Relaxed crystal structures

B2C18O4F12 (P21/c), relaxed in r2SCAN:
{"group": "P2_1/c", "cell": {"a": 6.075, "b": 14.032, "c": 11.415, "beta": 119.64}, "sites": [["B", "4e", 0.1984, 0.1203, 0.1522], ["C", "4e", 0.0048, 0.6317, 0.9591], ["C", "4e", 0.0824, 0.6461, 0.7731], ["C", "4e", 0.1381, 0.095, 0.8108], ["C", "4e", 0.154, 0.6642, 0.9068], ["C", "4e", 0.214, 0.0803, 0.6216], ["C", "4e", 0.2179, 0.0779, 0.9508], ["C", "4e", 0.2884, 0.0594, 0.7558], ["C", "4e", 0.4313, 0.0209, 0.029], ["C", "4e", 0.4976, 0.0013, 0.1631], ["O", "4e", 0.0896, 0.1153, 0.0022], ["O", "4e", 0.3709, 0.0372, 0.2164], ["F", "4e", 0.0034, 0.1158, 0.1793], ["F", "4e", 0.0711, 0.649, 0.0857], ["F", "4e", 0.2358, 0.6783, 0.7313], ["F", "4e", 0.3373, 0.2026, 0.1979], ["F", "4e", 0.3461, 0.0524, 0.5637], ["F", "4e", 0.3627, 0.7124, 0.9839]]}

B2C18O4F12 (C2/c), relaxed in r2SCAN:
{"group": "C2/c", "cell": {"a": 4.206, "b": 23.723, "c": 19.43, "beta": 87.8}, "sites": [["C", "8f", 0.0303, 0.9481, 0.2858], ["C", "8f", 0.0662, 0.8966, 0.3186], ["C", "8f", 0.0348, 0.8454, 0.2846], ["F", "8f", 0.1268, 0.8941, 0.3854], ["F", "8f", 0.0678, 0.7971, 0.3177], ["B", "8f", 0.0246, 1.0026, 0.3295], ["O", "8f", 0.1858, 0.0111, 0.3898], ["O", "8f", 0.8443, 0.0496, 0.3136], ["C", "8f", 0.1126, 0.065, 0.4095], ["C", "8f", 0.9089, 0.0886, 0.3628], ["C", "8f", 0.2169, 0.0954, 0.4648], ["C", "8f", 0.8052, 0.1435, 0.3689], ["C", "8f", 0.1147, 0.1512, 0.4713], ["C", "8f", 0.9121, 0.1748, 0.4241], ["F", "8f", 0.4141, 0.0738, 0.5098], ["F", "8f", 0.6099, 0.1666, 0.3246], ["F", "8f", 0.2161, 0.1826, 0.5227], ["F", "8f", 0.8196, 0.2281, 0.4316]]}

C12TeF10 (P21), relaxed in r2SCAN:
{"group": "P2_1", "cell": {"a": 9.344, "b": 7.56, "c": 9.595, "beta": 106.8}, "sites": [["C", "2a", 0.0002, 0, 0.3015], ["C", "2a", 0.0373, 0.3373, 0.208], ["C", "2a", 0.0512, 0.8112, 0.7004], ["C", "2a", 0.071, 0.6412, 0.6545], ["C", "2a", 0.0893, 0.0296, 0.2106], ["C", "2a", 0.1096, 0.1981, 0.162], ["C", "2a", 0.3918, 0.4111, 0.1619], ["C", "2a", 0.4057, 0.1351, 0.6453], ["C", "2a", 0.4128, 0.5844, 0.1239], ["C", "2a", 0.4252, 0.9627, 0.6044], ["C", "2a", 0.4757, 0.3527, 0.2984], ["C", "2a", 0.4866, 0.196, 0.7817], ["Te", "2a", 0.2389, 0.2412, 0.0174], ["F", "2a", 0.0188, 0.3373, 0.6539], ["F", "2a", 0.0509, 0.5028, 0.164], ["F", "2a", 0.1195, 0.9475, 0.6582], ["F", "2a", 0.1593, 0.6133, 0.5706], ["F", "2a", 0.1542, 0.8897, 0.1697], ["F", "2a", 0.308, 0.2407, 0.5553], ["F", "2a", 0.3368, 0.6493, 0.9942], ["F", "2a", 0.3464, 0.903, 0.4744], ["F", "2a", 0.4632, 0.1866, 0.3402], ["F", "2a", 0.4653, 0.3608, 0.8216]]}
